Relaxed point defects in Ni5B2 (C2/c)

Each is one defect in a periodic cell, named by the atoms that it adds and removes. Nearby atoms may have rearranged, and its site needn't be the most stable one. Unless it was free, the lattice is the bulk crystal's, which may come from another functional.

One interstitial N atom (B24NNi60), relaxed in PBEsol with the lattice free:
85
Lattice="4.9185 6.7381 5.0468 -4.9328 6.761 -5.0636 -1.3193 -0.0111 10.0991" pbc="T T T"
B -4.149 7.762 -2.131
Ni -2.215 4.082 -1.57
Ni -2.256 8.686 -1.614
Ni -3.013 6.429 -0.942
B -1.193 9.928 -0.428
B -1.111 5.417 -0.339
Ni -1.07 2.753 0.35
Ni -1.076 11.755 0.336
B -4.406 5.81 0.389
Ni -1.07 7.26 0.364
Ni -2.552 4.858 0.928
Ni -2.565 9.359 0.914
Ni -0.157 9.364 1.233
Ni -0.155 0.357 1.262
Ni -0.147 4.865 1.283
Ni -3.347 7.101 1.55
Ni 0.769 2.779 2.135
B -1.516 3.576 2.108
Ni 0.767 7.25 2.148
B -1.538 8.088 2.1
Ni 0.761 11.679 2.105
Ni -1.418 10.728 2.849
Ni -1.387 1.75 2.885
B 0.886 5.424 2.929
Ni -1.414 6.258 2.868
B -4.719 7.669 2.899
B 0.863 9.821 2.912
Ni -2.909 8.642 3.436
Ni -2.888 4.144 3.457
Ni 2.694 6.374 3.455
Ni -0.485 4.133 3.771
Ni -0.505 8.604 3.772
Ni -0.492 13.114 3.75
Ni 1.912 4.15 4.11
Ni -3.683 6.387 4.08
Ni 1.906 8.599 4.112
B -1.829 5.434 4.618
B 3.731 7.65 4.647
B -1.847 9.916 4.606
Ni 0.433 1.743 4.703
Ni 0.42 6.246 4.676
Ni 0.427 10.721 4.653
B -5.124 5.828 5.347
Ni -1.735 2.741 5.368
B 0.537 3.58 5.44
Ni -1.743 7.262 5.402
B 0.53 8.067 5.449
Ni -1.737 11.737 5.379
Ni -3.222 4.816 5.949
Ni -3.222 9.383 5.942
Ni 2.36 7.085 5.991
Ni -0.818 0.351 6.3
Ni -0.824 4.869 6.304
Ni -0.812 9.379 6.282
Ni 1.58 4.841 6.621
Ni -4.02 7.163 6.577
Ni 1.593 9.341 6.618
B -2.086 3.483 7.139
B -2.179 8.162 7.143
Ni 0.085 2.734 7.186
B 3.397 5.799 7.158
Ni 0.101 7.255 7.205
Ni 0.097 11.725 7.186
N -3.777 5.617 7.553
Ni -2.071 1.705 7.936
Ni -2.077 6.304 7.95
Ni -2.084 10.732 7.907
B 0.219 5.423 7.96
B 0.221 9.894 7.954
Ni 2.036 6.381 8.496
Ni -1.147 4.126 8.809
Ni -1.159 8.619 8.821
Ni -1.17 13.117 8.771
Ni 1.256 4.137 9.127
Ni 1.248 8.624 9.14
Ni -0.232 1.731 9.721
Ni -0.241 6.228 9.718
B 3.08 7.642 9.677
Ni -0.247 10.723 9.69
B -0.114 3.572 10.471
B -0.124 8.055 10.482
Ni 1.704 7.072 11.008
Ni 0.922 4.847 11.663
Ni 0.939 9.297 11.668
B 2.73 5.798 12.189
